Relaxed point defects in Tl3AsS4 (Pnma)

Each is one defect in a periodic cell, named by the atoms that it adds and removes. Nearby atoms may have rearranged, and its site needn't be the most stable one. Unless it was free, the lattice is the bulk crystal's, which may come from another functional.

P in place of one S atom (As8PS31Tl24, charge -1), loosely relaxed in r2SCAN+rVV10:
64
Lattice="-8.8908 0 -9.081 -8.8908 0 9.081 -8.8908 10.7808 0" pbc="T T T"
As -15.351 7.997 -8.868
Tl -12.863 5.833 -7.378
S -15.2 7.847 -6.671
Tl -17.161 10.228 -6.278
Tl -12.314 2.668 -5.405
S -8.899 2.599 -5.189
S -5.77 0.91 -4.859
S -14.794 4.392 -4.923
As -19.775 8.235 -4.7
As -6.914 2.672 -4.308
S -12.052 6.299 -4.251
S -20.89 10.013 -4.19
S -17.805 8.238 -3.777
Tl -14.384 8.117 -3.593
Tl -9.496 4.871 -2.934
Tl -18.397 4.822 -2.745
Tl -9.527 0.633 -2.616
S -11.634 2.787 -2.301
S -16.138 2.661 -2.153
S -7.117 2.71 -2.129
Tl -5.031 0.478 -1.778
Tl -13.941 4.787 -1.765
Tl -13.827 0.601 -1.669
Tl -9.961 8.222 -1.017
Tl -18.842 8.114 -0.941
P -7.278 6.152 -0.823
S -13.303 7.98 -0.639
S -22.217 8.06 -0.63
As -2.475 2.594 -0.255
S -16.454 6.27 -0.323
S -16.374 9.808 -0.281
S -25.254 9.891 -0.206
As -11.346 2.898 -0.037
S -9.061 5.535 0.095
As -15.288 8.006 0.244
S -1.363 0.84 0.348
S -19.18 4.401 0.277
S -10.383 0.911 0.396
S -4.474 2.605 0.602
S -13.484 2.669 0.644
Tl -7.917 2.871 0.921
Tl -16.713 2.647 0.972
Tl -21.713 10.234 1.709
Tl -12.822 10.261 1.786
Tl -12.679 5.956 1.856
S -19.568 8.018 2.073
S -10.6 8.171 2.213
S -14.992 7.949 2.42
Tl -17.254 5.852 2.739
Tl -17.297 10.241 2.686
Tl -8.526 5.896 3.076
Tl -12.384 2.689 3.469
S -8.979 2.552 3.864
S -5.838 0.858 4.244
S -14.743 4.475 4.198
As -19.792 8.045 4.251
As -6.992 2.617 4.746
S -20.855 9.844 4.828
S -12.01 6.461 4.937
S -17.808 8.014 5.119
Tl -14.468 8.233 5.612
Tl -9.397 0.425 6.303
S -11.549 2.523 6.636
Tl -13.696 4.788 7.28

P in place of one S atom (As8PS31Tl24, charge +1), loosely relaxed in r2SCAN+rVV10:
64
Lattice="-8.8908 0 -9.081 -8.8908 0 9.081 -8.8908 10.7808 0" pbc="T T T"
Tl -12.726 5.934 -7.368
S -15.211 7.822 -6.855
Tl -17.199 10.166 -6.33
Tl -12.311 2.789 -5.394
S -8.851 2.521 -5.242
S -14.803 4.517 -4.883
S -5.773 0.79 -4.783
As -19.784 8.144 -4.752
As -6.914 2.549 -4.269
S -20.829 9.987 -4.27
S -12.018 6.224 -4.237
S -17.792 8.125 -3.873
Tl -14.433 7.942 -3.59
Tl -9.532 4.729 -3.091
Tl -9.543 0.523 -2.702
Tl -18.382 4.927 -2.721
S -11.591 2.764 -2.301
S -16.16 2.685 -2.175
S -7.212 2.574 -2.076
Tl -13.805 0.664 -1.755
Tl -4.998 0.389 -1.693
Tl -13.941 4.761 -1.69
P -7.269 6.516 -1.283
Tl -10.276 8.531 -1.03
Tl -18.813 8.134 -0.916
S -13.361 7.967 -0.647
S -22.04 8.311 -0.638
S -25.328 9.881 -0.395
As -2.542 2.713 -0.187
S -8.756 5.843 -0.171
S -16.478 6.257 -0.232
S -16.388 9.816 -0.184
As -11.259 2.789 -0.047
As -24.074 8.179 0.082
S -10.36 0.764 0.331
S -1.457 0.9 0.274
As -15.308 7.997 0.305
S -19.132 4.431 0.355
S -13.388 2.622 0.662
S -4.521 2.716 0.716
Tl -16.694 2.592 0.913
Tl -7.907 2.302 0.979
Tl -21.605 10.256 1.808
Tl -12.844 10.276 1.793
Tl -12.796 5.884 1.911
S -19.434 8.047 2.218
S -10.657 8.068 2.154
S -14.984 7.955 2.48
Tl -17.2 5.826 2.812
Tl -8.511 5.856 2.933
Tl -17.231 10.123 2.874
Tl -12.357 2.58 3.521
S -8.983 2.644 3.866
S -5.825 0.974 4.157
S -14.682 4.37 4.395
As -19.763 8.007 4.386
As -6.979 2.714 4.728
S -12.053 6.419 4.948
S -20.896 9.747 4.991
S -17.8 8.007 5.339
Tl -14.353 8.384 5.528
Tl -9.534 0.655 6.22
S -11.811 2.825 6.714
Tl -14.048 4.572 7.376

P in place of one S atom (As8PS31Tl24, atomic moments summing to 0.5 μB), loosely relaxed in r2SCAN+rVV10:
64
Lattice="-8.8908 0 -9.081 -8.8908 0 9.081 -8.8908 10.7808 0" pbc="T T T"
Tl -12.758 5.844 -7.347
S -15.207 7.782 -6.754
Tl -17.153 10.203 -6.302
Tl -12.313 2.67 -5.412
S -8.88 2.576 -5.2
S -14.798 4.408 -4.938
S -5.759 0.893 -4.84
As -19.769 8.209 -4.719
As -6.908 2.646 -4.289
S -12.039 6.289 -4.243
S -20.881 9.993 -4.207
S -17.79 8.219 -3.813
Tl -14.392 8.096 -3.596
Tl -9.54 4.793 -3.016
Tl -18.376 4.832 -2.732
Tl -9.532 0.606 -2.637
S -11.635 2.786 -2.303
S -16.135 2.665 -2.161
S -7.136 2.688 -2.111
Tl -5.034 0.459 -1.758
Tl -13.957 4.795 -1.766
Tl -13.809 0.623 -1.687
P -7.335 6.293 -1.036
Tl -10.148 8.393 -1.016
Tl -18.832 8.108 -0.947
S -13.336 7.983 -0.648
S -22.148 8.112 -0.634
S -16.468 6.267 -0.294
S -25.292 9.846 -0.305
S -16.395 9.815 -0.266
As -2.479 2.6 -0.234
As -11.33 2.887 -0.045
S -8.91 5.654 0.03
As -24.172 8.052 0.163
S -1.373 0.83 0.335
S -19.15 4.387 0.29
As -15.309 8.012 0.256
S -10.394 0.879 0.381
S -4.469 2.619 0.635
S -13.459 2.681 0.647
Tl -7.961 2.643 0.938
Tl -16.701 2.625 0.961
Tl -21.677 10.25 1.734
Tl -12.826 10.261 1.786
Tl -12.736 5.94 1.87
S -19.518 8.038 2.116
S -10.607 8.141 2.194
S -15.003 7.961 2.432
Tl -17.274 10.197 2.733
Tl -17.234 5.853 2.755
Tl -8.533 5.871 3.063
Tl -12.373 2.677 3.479
S -8.983 2.558 3.869
S -5.833 0.873 4.226
S -14.723 4.461 4.26
As -19.777 8.045 4.293
As -6.986 2.632 4.738
S -12.004 6.438 4.925
S -20.859 9.832 4.867
S -17.803 8.02 5.192
Tl -14.402 8.271 5.564
Tl -9.418 0.485 6.252
S -11.603 2.579 6.654
Tl -13.709 4.735 7.248
